Relaxed structures: P-3m1 HfSe2(0001) on C2/c BiVO4(110)

8 cells of HfSe2(0001) on 3 of BiVO4(110), with [14-50] along [1-1-2]; the film is strained by +2.1% and −2.8% in the plane and +0.8% along its normal. The learned potential PET-MAD placed the film on the substrate, for up to three pairs of terminations. DFT then relaxed up to 6 Å on each side of the interface, with the rest of the substrate held and the rest of the film rigid, and the same atoms of each slab alone.

The interface (24 Bi, 32 Hf, 96 O, 64 Se and 24 V atoms), relaxed in r2SCAN+rVV10:
240
Lattice="-7.6648 6.323 0 -7.6664 -6.323 0 0 0 56" pbc="T T F"
O -9.778 -2.325 6.931
O -4.667 -2.325 6.931
O -7.222 3.998 6.931
Bi -6.342 -4.201 7.165
Bi -8.897 2.122 7.165
Bi -3.786 2.122 7.165
O -13.42 -0.037 7.344
O -8.31 -0.037 7.344
O -3.199 -0.037 7.344
O -8.209 -5.301 7.808
O -10.763 1.022 7.808
O -5.652 1.022 7.808
V -8.828 -1.511 8.008
V -3.718 -1.511 8.008
V -6.272 4.812 8.008
O -7.395 -2.547 8.302
O -9.949 3.776 8.302
O -4.839 3.776 8.302
O -5.26 -4.105 9.016
O -7.814 2.218 9.016
O -2.704 2.218 9.016
V -8.96 -5.154 9.307
V -11.514 1.169 9.307
V -6.404 1.169 9.307
O -9.644 -1.286 9.546
O -4.534 -1.286 9.546
O -7.088 5.037 9.546
O -12.183 -0.229 10.074
O -7.072 -0.229 10.074
O -1.962 -0.229 10.074
O -7.771 -4.564 10.342
O -10.325 1.76 10.342
O -5.215 1.76 10.342
Bi -11.449 -2.432 10.402
Bi -6.339 -2.432 10.402
Bi -8.893 3.891 10.402
Bi -14.027 0.146 11.652
Bi -8.916 0.146 11.652
Bi -3.806 0.146 11.652
O -10.191 -4.097 11.767
O -5.08 -4.097 11.767
O -7.635 2.226 11.767
O -8.228 -2.155 11.995
O -3.117 -2.155 11.995
O -5.672 4.168 11.995
O -10.783 -1.178 12.428
O -5.672 -1.178 12.428
O -8.227 5.145 12.428
V -8.941 -3.512 12.784
V -11.495 2.811 12.784
V -6.385 2.811 12.784
O -7.664 -4.643 13.075
O -10.218 1.681 13.075
O -5.108 1.681 13.075
O -12.773 0.281 13.672
O -7.663 0.281 13.672
O -2.552 0.281 13.672
V -11.496 -0.85 13.963
V -6.385 -0.85 13.963
V -1.275 -0.85 13.963
O -9.654 -3.183 14.319
O -4.543 -3.183 14.319
O -7.098 3.14 14.319
O -12.209 -2.207 14.752
O -7.099 -2.207 14.752
O -9.653 4.116 14.752
O -10.219 -0.305 14.995
O -5.108 -0.305 14.995
O -7.663 6.018 14.995
Bi -6.386 -4.543 15.126
Bi -8.941 1.78 15.126
Bi -3.83 1.78 15.126
Bi -8.941 -1.89 16.3
Bi -3.831 -1.89 16.3
Bi -6.385 4.433 16.3
O -12.774 0.195 16.432
O -7.663 0.195 16.432
O -2.553 0.195 16.432
O -8.229 -4.226 16.675
O -10.784 2.097 16.675
O -5.673 2.097 16.675
O -10.784 -3.249 17.108
O -5.674 -3.249 17.108
O -8.228 3.074 17.108
V -11.497 0.74 17.464
V -6.386 0.74 17.464
V -1.276 0.74 17.464
O -10.22 -0.391 17.755
O -5.109 -0.391 17.755
O -7.664 5.932 17.755
O -12.775 -1.79 18.352
O -7.664 -1.79 18.352
O -2.554 -1.79 18.352
V -11.498 -2.921 18.642
V -6.387 -2.921 18.642
V -8.941 3.402 18.642
O -12.21 1.069 18.999
O -7.099 1.069 18.999
O -1.989 1.069 18.999
O -7.073 -4.305 19.381
O -9.622 2.017 19.393
O -4.512 2.019 19.39
O -5.125 -2.357 19.666
O -10.242 -2.346 19.669
O -7.686 3.972 19.663
Bi -14.062 -0.26 19.783
Bi -8.952 -0.276 19.775
Bi -3.84 -0.27 19.774
Bi -8.989 -4.009 21.011
Bi -11.528 2.31 21.002
Bi -6.431 2.315 21.001
O -12.669 -1.878 21.091
O -7.541 -1.875 21.09
O -2.44 -1.865 21.099
O -5.676 0.111 21.347
O -10.791 0.11 21.352
O -0.574 0.115 21.354
O -13.342 1.157 21.802
O -8.213 1.152 21.872
O -3.111 1.167 21.858
V -11.463 -1.29 22.116
V -6.341 -1.288 22.119
V -8.909 5.042 22.131
O -10.048 -2.337 22.404
O -4.938 -2.348 22.401
O -7.516 3.971 22.395
O -7.907 -3.897 23.109
O -10.439 2.427 23.119
O -5.368 2.422 23.104
V -6.489 -4.959 23.351
V -9.017 1.387 23.411
V -3.945 1.374 23.392
O -12.194 -1.13 23.623
O -7.087 -1.14 23.629
O -1.987 -1.141 23.647
O -14.684 -0.102 24.013
O -4.467 -0.103 24.049
O -9.544 -0.073 24.101
Bi -8.947 -2.238 24.246
Bi -6.407 4.055 24.244
Bi -3.839 -2.262 24.251
O -5.478 -4.189 24.404
O -8.03 2.193 24.475
O -2.988 2.18 24.468
Se -5.703 -3.737 27.332
Se -11.434 -0.582 27.279
Se -7.599 -0.584 27.285
Se -3.766 -0.561 27.326
Se -9.531 2.59 27.285
Se -5.66 2.563 27.306
Se -7.604 5.756 27.312
Se -9.511 -3.764 27.351
Hf -7.613 1.554 28.836
Hf -7.592 -4.765 28.906
Hf -13.349 -1.604 28.858
Hf -9.52 -1.601 28.869
Hf -5.686 -1.609 28.884
Hf -11.441 1.557 28.85
Hf -3.761 1.552 28.908
Hf -9.517 4.71 28.873
Se -11.436 -2.624 30.437
Se -3.767 -2.641 30.435
Se -13.334 0.514 30.438
Se -9.517 0.536 30.416
Se -5.705 0.535 30.43
Se -7.595 3.675 30.417
Se -7.606 -2.621 30.45
Se -1.847 0.514 30.454
Se -9.518 -3.643 33.521
Se -5.685 -3.643 33.521
Se -11.434 -0.482 33.521
Se -7.601 -0.482 33.521
Se -3.768 -0.482 33.521
Se -9.517 2.68 33.521
Se -5.684 2.68 33.521
Se -7.6 5.841 33.521
Hf -7.599 -4.672 35.084
Hf -13.348 -1.51 35.084
Hf -9.515 -1.51 35.084
Hf -5.683 -1.51 35.084
Hf -1.85 -1.51 35.084
Hf -11.431 1.651 35.084
Hf -7.599 1.651 35.084
Hf -3.766 1.651 35.084
Se -11.433 -2.543 36.646
Se -7.601 -2.543 36.646
Se -3.768 -2.543 36.646
Se -13.349 0.618 36.646
Se -9.516 0.618 36.646
Se -5.684 0.618 36.646
Se -1.851 0.618 36.646
Se -7.6 3.78 36.646
Se -9.518 -3.643 39.763
Se -5.685 -3.643 39.763
Se -11.434 -0.482 39.763
Se -7.601 -0.482 39.763
Se -3.768 -0.482 39.763
Se -9.517 2.68 39.763
Se -5.684 2.68 39.763
Se -7.6 5.841 39.763
Hf -7.599 -4.672 41.326
Hf -13.348 -1.51 41.326
Hf -9.515 -1.51 41.326
Hf -5.683 -1.51 41.326
Hf -1.85 -1.51 41.326
Hf -11.431 1.651 41.326
Hf -7.599 1.651 41.326
Hf -3.766 1.651 41.326
Se -11.433 -2.543 42.888
Se -7.601 -2.543 42.888
Se -3.768 -2.543 42.888
Se -13.349 0.618 42.888
Se -9.516 0.618 42.888
Se -5.684 0.618 42.888
Se -1.851 0.618 42.888
Se -7.6 3.78 42.888
Se -9.521 -3.577 45.985
Se -5.688 -3.577 45.985
Se -11.437 -0.415 45.985
Se -7.604 -0.415 45.985
Se -3.771 -0.415 45.985
Se -9.52 2.746 45.985
Se -5.687 2.746 45.985
Se -7.603 5.908 45.985
Hf -7.604 -4.607 47.542
Hf -13.353 -1.445 47.542
Hf -9.52 -1.445 47.542
Hf -5.688 -1.445 47.542
Hf -1.855 -1.445 47.542
Hf -11.436 1.716 47.542
Hf -7.604 1.716 47.542
Hf -3.771 1.716 47.542
Se -11.437 -2.466 49.1
Se -7.604 -2.466 49.1
Se -3.771 -2.466 49.1
Se -13.353 0.696 49.1
Se -9.52 0.696 49.1
Se -5.687 0.696 49.1
Se -1.854 0.696 49.1
Se -7.603 3.858 49.1

The strained slab of P-3m1 HfSe2(0001) alone (32 Hf and 64 Se atoms), relaxed in r2SCAN+rVV10:
96
Lattice="-7.6648 6.323 0 -7.6664 -6.323 0 0 0 35.84" pbc="T T F"
Se -9.525 -3.729 7.017
Se -5.692 -3.729 7.017
Se -11.441 -0.567 7.017
Se -7.608 -0.567 7.017
Se -3.775 -0.568 7.017
Se -9.524 2.594 7.017
Se -5.691 2.594 7.016
Se -7.607 5.756 7.017
Hf -7.608 -4.756 8.58
Hf -13.357 -1.595 8.58
Hf -9.524 -1.594 8.58
Hf -5.692 -1.595 8.58
Hf -11.44 1.567 8.581
Hf -7.608 1.567 8.58
Hf -3.775 1.567 8.579
Hf -9.523 4.729 8.58
Se -11.441 -2.623 10.142
Se -7.608 -2.623 10.143
Se -3.775 -2.623 10.143
Se -13.357 0.538 10.143
Se -9.524 0.539 10.143
Se -5.691 0.539 10.143
Se -1.859 0.539 10.143
Se -7.607 3.7 10.143
Se -9.523 -3.658 13.239
Se -5.69 -3.658 13.239
Se -11.439 -0.496 13.239
Se -7.606 -0.496 13.239
Se -3.773 -0.496 13.239
Se -9.522 2.665 13.239
Se -5.689 2.665 13.239
Se -7.605 5.827 13.239
Hf -7.604 -4.687 14.802
Hf -13.353 -1.525 14.802
Hf -9.52 -1.525 14.802
Hf -5.688 -1.525 14.802
Hf -1.855 -1.525 14.802
Hf -11.436 1.636 14.802
Hf -7.604 1.636 14.802
Hf -3.771 1.636 14.802
Se -11.438 -2.558 16.364
Se -7.605 -2.558 16.364
Se -3.773 -2.558 16.364
Se -13.354 0.603 16.364
Se -9.521 0.603 16.364
Se -5.689 0.603 16.364
Se -1.856 0.603 16.364
Se -7.605 3.765 16.364
Se -9.523 -3.658 19.481
Se -5.69 -3.658 19.481
Se -11.439 -0.496 19.481
Se -7.606 -0.496 19.481
Se -3.773 -0.496 19.481
Se -9.522 2.665 19.481
Se -5.689 2.665 19.481
Se -7.605 5.827 19.481
Hf -7.604 -4.687 21.044
Hf -13.353 -1.525 21.044
Hf -9.52 -1.525 21.044
Hf -5.688 -1.525 21.044
Hf -1.855 -1.525 21.044
Hf -11.436 1.636 21.044
Hf -7.604 1.636 21.044
Hf -3.771 1.636 21.044
Se -11.438 -2.558 22.606
Se -7.605 -2.558 22.606
Se -3.773 -2.558 22.606
Se -13.354 0.603 22.606
Se -9.521 0.603 22.606
Se -5.689 0.603 22.606
Se -1.856 0.603 22.606
Se -7.605 3.765 22.606
Se -9.525 -3.591 25.703
Se -5.693 -3.591 25.703
Se -11.441 -0.43 25.703
Se -7.609 -0.43 25.703
Se -3.776 -0.43 25.703
Se -9.525 2.732 25.703
Se -5.692 2.732 25.703
Se -7.608 5.893 25.703
Hf -7.609 -4.622 27.26
Hf -13.358 -1.46 27.26
Hf -9.525 -1.46 27.26
Hf -5.693 -1.46 27.26
Hf -1.86 -1.46 27.26
Hf -11.441 1.701 27.26
Hf -7.609 1.702 27.26
Hf -3.776 1.702 27.26
Se -11.442 -2.48 28.818
Se -7.609 -2.48 28.818
Se -3.776 -2.48 28.818
Se -13.358 0.681 28.818
Se -9.525 0.681 28.818
Se -5.692 0.681 28.818
Se -1.859 0.681 28.818
Se -7.608 3.843 28.818
